Relaxed crystal structures

MnBr3 (Fddd), relaxed in r2SCAN+rVV10:
{"group": "Fddd", "origin": 2, "cell": {"a": 7.252, "b": 11.402, "c": 21.221}, "sites": [["Mn", "16g", 0.125, 0.125, 0.7107], ["Br", "16e", 0.8575, 0.125, 0.125], ["Br", "32h", 0.6312, 0.3693, 0.0379]]}

MnBr2 (C2/m), relaxed in r2SCAN+rVV10:
{"group": "C2/m", "cell": {"a": 6.619, "b": 19.1, "c": 6.108, "beta": 90.17}, "sites": [["Mn", "4g", 0, 0.1978, 0], ["Mn", "4g", 0, 0.4015, 0], ["Mn", "2c", 0, 0, 0.5], ["Br", "4i", 0.336, 0, 0.2494], ["Br", "8j", 0.3331, 0.1993, 0.2417], ["Br", "8j", 0.3305, 0.3991, 0.2568]]}

MnBr2 (P2/m), relaxed in r2SCAN+rVV10:
{"group": "P2/m", "cell": {"a": 6.616, "b": 7.644, "c": 6.08, "beta": 90.25}, "sites": [["Mn", "1b", 0, 0.5, 0], ["Mn", "2j", 0.5, 0.2452, 0], ["Mn", "1c", 0, 0, 0.5], ["Br", "2m", 0.3368, 0, 0.2508], ["Br", "2n", 0.3322, 0.5, 0.2389], ["Br", "4o", 0.8312, 0.2528, 0.2565]]}

MnBr2 (Cm), relaxed in r2SCAN+rVV10:
{"group": "Cm", "cell": {"a": 13.362, "b": 7.81, "c": 6.634, "beta": 109.84}, "sites": [["Mn", "2a", 0.5, 0, 0], ["Mn", "4b", 0.2682, 0.2494, 0.0138], ["Mn", "2a", 0.0791, 0, 0.3839], ["Br", "2a", 0.8812, 0, 0.2838], ["Br", "4b", 0.1441, 0.2684, 0.272], ["Br", "2a", 0.3837, 0, 0.265], ["Br", "2a", 0.1346, 0, 0.7886], ["Br", "4b", 0.8875, 0.2518, 0.7856], ["Br", "2a", 0.641, 0, 0.7913]]}
